Relaxed structures from a DFT study of the aqueous equilibrium [MoO2(OH)2(H2O)] + C2H4O3 ⇌ [MoO2(C2H3O3)(OH)(H2O)] + H2O; ligand, in any protonation state: glycolate

They can include metastable forms and fragments. Learned potentials proposed many of the starting structures.

A dissolved species (2 C, 6 H, 1 Mo and 7 O atoms, singlet), relaxed in B3LYP-D4 in a continuum of water:
16
pbc="F F F"
Mo -0.199 -1.493 -0.136
O -0.287 0.618 -1.068
C 0.838 1.473 -0.859
C 1.925 0.658 -0.184
O 1.574 -0.552 0.167
O 3.041 1.117 0.016
H 1.213 1.858 -1.819
H 0.571 2.318 -0.207
O 0.017 -2.68 1.063
O 0.181 -2.253 -1.605
O -2.081 -1.364 -0.379
O -0.687 -0.065 1.719
H -1.126 1.097 -0.965
H -2.617 -1.06 0.373
H -1.273 -0.465 2.382
H -1.089 0.792 1.502

A dissolved species (2 C, 6 H, 1 Mo and 7 O atoms, singlet), relaxed in B3LYP-D4 in a continuum of water:
16
pbc="F F F"
Mo 0.29 -1.12 0.14
O 0.995 -0.297 -1.415
C 0.306 0.701 -2.134
C -0.85 1.225 -1.282
O -1.019 0.545 -0.188
O -1.541 2.178 -1.632
H 0.993 1.523 -2.392
H -0.111 0.285 -3.069
O -0.839 -1.245 1.984
O 1.703 -1.904 0.693
O 1.151 0.633 1.409
O -0.717 -2.352 -0.462
H 1.643 0.42 2.218
H -0.783 -0.5 2.61
H -1.783 -1.468 1.893
H 0.561 1.374 1.627

A dissolved species (2 C, 4 H, 1 Mo and 6 O atoms, singlet), relaxed in B3LYP-D4 in a continuum of water:
13
pbc="F F F"
Mo 0.606 1.596 -0.589
O -0.066 0.032 -1.434
C -0.738 -1.07 -0.883
C -0.531 -1.075 0.612
O -1.015 -2.116 1.247
O 0.048 -0.14 1.154
H -1.823 -1.014 -1.085
H -0.356 -2.009 -1.317
O 1.107 2.499 -1.94
O 2.17 1.571 0.467
O -0.636 2.482 0.165
H -0.861 -2.04 2.21
H 2.095 1.284 1.394

A dissolved species (2 C, 8 H, 1 Mo and 8 O atoms, singlet), relaxed in B3LYP-D4 in a continuum of water:
19
pbc="F F F"
Mo -0.908 0.993 1.193
O 0.191 -3.26 0.03
C 0.168 -2.566 -1.2
C -0.118 -1.089 -1.01
O -0.27 -0.683 0.209
O -0.182 -0.359 -2.008
H 1.134 -2.636 -1.731
H -0.612 -2.954 -1.879
O -0.72 2.802 1.751
O -0.28 1.975 -0.816
O 1.437 1.044 1.366
O -0.965 0.265 2.728
O -2.494 0.923 0.589
H 1.804 1.927 1.537
H -0.842 3.493 1.078
H 0.362 -4.196 -0.154
H 0.597 2.391 -0.803
H 1.919 0.706 0.593
H -0.219 1.225 -1.472

A dissolved species with 12 outer waters (2 C, 30 H, 1 Mo and 19 O atoms, singlet), relaxed in B3LYP-D4 in a continuum of water:
52
pbc="F F F"
Mo 0.999 -0.435 1.594
O 1.332 0.649 -0.465
C 2.671 1.077 -0.692
C 3.471 0.983 0.593
O 2.88 0.393 1.585
O 4.615 1.433 0.668
H 3.146 0.425 -1.442
H 2.69 2.112 -1.062
O 1.009 -0.787 3.257
O 1.435 -1.884 0.814
O -0.833 -0.359 1.122
O 0.532 1.746 2.134
H 0.714 1.443 -0.523
H -1.47 0.139 1.74
H 1.245 2.27 2.599
H 0.208 2.285 1.383
O 2.341 3.126 3.517
H 3.287 2.837 3.445
H 2.347 4.067 3.287
O -0.691 -3.445 -1.71
H -1.408 -3.359 -2.383
H -1.133 -3.269 -0.842
O 0.8 -5.751 -1.739
H 0.207 -6.476 -1.982
H 0.225 -4.947 -1.736
O 0.605 -1.148 -2.525
H 0.828 -0.58 -1.76
H 0.232 -1.979 -2.143
O -0.347 2.64 -0.374
H -0.236 3.41 -0.95
H -1.151 2.149 -0.691
O -2.615 -2.919 -3.64
H -2.432 -1.95 -3.642
H -3.525 -3.005 -3.318
O -1.885 -2.879 0.694
H -2.843 -2.779 0.593
H -1.553 -1.969 0.877
O -2.573 0.848 2.637
H -2.19 1.669 2.98
H -3.27 1.132 1.99
O -1.769 -0.293 -3.438
H -1.704 0.281 -4.217
H -0.833 -0.537 -3.192
O -2.257 0.843 -0.983
H -1.748 0.244 -0.396
H -2.163 0.473 -1.894
O -4.364 1.409 0.656
H -4.609 2.342 0.562
H -3.7 1.241 -0.056
O 4.93 2.23 3.316
H 4.959 1.917 2.383
H 5.593 2.935 3.369

A dissolved species with 12 outer waters (2 C, 30 H, 1 Mo and 19 O atoms, singlet), relaxed in B3LYP-D4 in a continuum of water:
52
pbc="F F F"
Mo 0.828 -0.757 -0.522
O 0.365 0.807 -2.083
C 1.036 2.049 -1.968
C 1.948 2.014 -0.757
O 1.884 0.925 -0.045
O 2.691 2.953 -0.483
H 1.648 2.247 -2.863
H 0.318 2.875 -1.843
O 1.065 -1.511 1.008
O 2.048 -1.423 -1.516
O -0.666 -1.611 -1.253
O -0.766 0.561 0.453
H -0.64 0.94 -2.252
H -1.63 -1.363 -1.099
H -1.466 0.117 0.987
H -0.477 1.367 0.963
O -0.974 -2.707 2.511
H -1.102 -3.639 2.276
H -0.227 -2.39 1.957
O -0.091 -1.898 5.007
H -0.503 -2.25 4.184
H -0.738 -1.27 5.363
O -0.532 -2.069 -4.045
H -0.6 -1.96 -3.072
H 0.391 -1.792 -4.247
O 1.877 2.003 3.561
H 1.89 1.006 3.615
H 1.804 2.318 4.474
O 2.097 -1.165 -4.319
H 2.23 -1.225 -3.35
H 2.731 -1.795 -4.696
O -2.749 -0.802 1.755
H -2.219 -1.561 2.107
H -3.224 -0.419 2.507
O 1.955 -0.678 3.571
H 1.7 -0.955 2.668
H 1.255 -1.068 4.148
O -0.045 2.753 1.785
H -0.798 3.117 2.274
H 0.624 2.514 2.477
O -3.185 -0.921 -0.907
H -3.249 -0.906 0.078
H -3.837 -1.566 -1.22
O -2.131 1.125 -2.551
H -2.597 0.503 -1.954
H -2.229 0.727 -3.455
O -2.148 -0.095 -4.982
H -2.988 -0.493 -5.255
H -1.577 -0.858 -4.696
O 4.054 2.825 1.993
H 3.333 2.545 2.598
H 3.619 2.855 1.114

A dissolved species with 12 outer waters (2 C, 30 H, 1 Mo and 19 O atoms, singlet), relaxed in B3LYP-D4 in a continuum of water:
52
pbc="F F F"
Mo -0.888 -1.895 -0.833
O 0.258 -1.186 -2.209
C -0.043 -0.016 -2.938
C -1.319 0.601 -2.383
O -1.867 -0.094 -1.453
O -1.776 1.674 -2.806
H 0.784 0.709 -2.858
H -0.197 -0.254 -4.005
O -2.266 -1.684 0.703
O 0.221 -2.905 -0.005
O 0.115 -0.209 0.446
O -1.88 -2.954 -1.723
H 0.425 -0.507 1.343
H -1.903 -1.868 1.647
H -2.828 -0.846 0.735
H -0.447 0.59 0.643
O -3.688 0.53 0.877
H -4.458 0.515 1.465
H -3.981 0.969 0.034
O -4.299 1.804 -1.454
H -3.45 1.836 -1.949
H -4.545 2.731 -1.316
O 3.014 -1.169 -1.82
H 2.065 -1.319 -2.024
H 2.988 -0.335 -1.291
O 3.531 -1.417 2.602
H 3.408 -1.939 1.764
H 4.091 -0.667 2.352
O 2.513 1.031 -0.244
H 1.645 0.628 -0.006
H 3.022 1.017 0.58
O -1.318 1.926 1.201
H -2.219 1.532 1.21
H -1.328 2.616 0.494
O 0.275 1.892 3.449
H 0.981 2.548 3.346
H -0.301 2.004 2.655
O 0.922 -0.725 2.958
H 1.891 -0.927 2.906
H 0.82 0.219 3.23
O -1.268 3.715 -0.879
H -1.482 3.113 -1.62
H -1.994 4.358 -0.864
O 3.032 -2.887 0.365
H 2.062 -3.008 0.393
H 3.152 -2.311 -0.427
O -1.314 -2.221 3.016
H -0.469 -1.707 3.099
H -1.881 -1.914 3.74
O 4.329 -0.776 -4.215
H 3.848 -0.886 -3.359
H 4.01 0.067 -4.569

A dissolved species with 12 outer waters (2 C, 30 H, 1 Mo and 19 O atoms, singlet), relaxed in B3LYP-D4 in a continuum of water:
52
pbc="F F F"
Mo 1.063 -0.997 -0.508
O 1.849 -0.42 -2.134
C 1.272 0.555 -2.972
C 0.155 1.259 -2.208
O -0.057 0.759 -1.04
O -0.486 2.198 -2.694
H 2.034 1.282 -3.293
H 0.837 0.079 -3.869
O -0.009 -0.717 1.263
O 2.343 -1.988 0.072
O 2.177 0.726 0.517
O -0.127 -2.103 -1.055
H 2.914 0.476 1.152
H -0.008 0.208 1.661
H -0.959 -1.078 1.307
H 1.575 1.315 1.033
O 4.588 -2.466 1.648
H 3.812 -2.436 1.049
H 4.339 -3.09 2.347
O -2.391 -1.716 1.344
H -2.137 -2.661 1.157
H -2.797 -1.711 2.225
O 1.14 -3.966 1.982
H 1.051 -3.473 2.812
H 1.608 -3.353 1.386
O 4.162 0.183 2.19
H 4.377 -0.78 2.117
H 3.877 0.312 3.108
O 0.21 1.758 2.074
H 0.378 1.945 3.009
H -0.52 2.378 1.781
O 3.417 2.534 -1.263
H 2.975 1.892 -0.667
H 3.896 3.126 -0.665
O -3.505 -0.165 -0.775
H -3.078 -0.578 -1.561
H -3.155 -0.674 -0.014
O -1.305 -4.079 0.613
H -0.98 -3.618 -0.185
H -0.498 -4.114 1.178
O -2.096 -1.275 -2.893
H -1.377 -1.628 -2.328
H -2.501 -2.057 -3.298
O -2.764 2.452 -1.077
H -3.023 1.505 -0.931
H -1.978 2.411 -1.672
O -1.71 3.408 1.232
H -2.437 3.5 1.867
H -2.129 3.056 0.402
O -4.822 3.914 -2.177
H -5.113 4.516 -1.477
H -4.085 3.395 -1.771
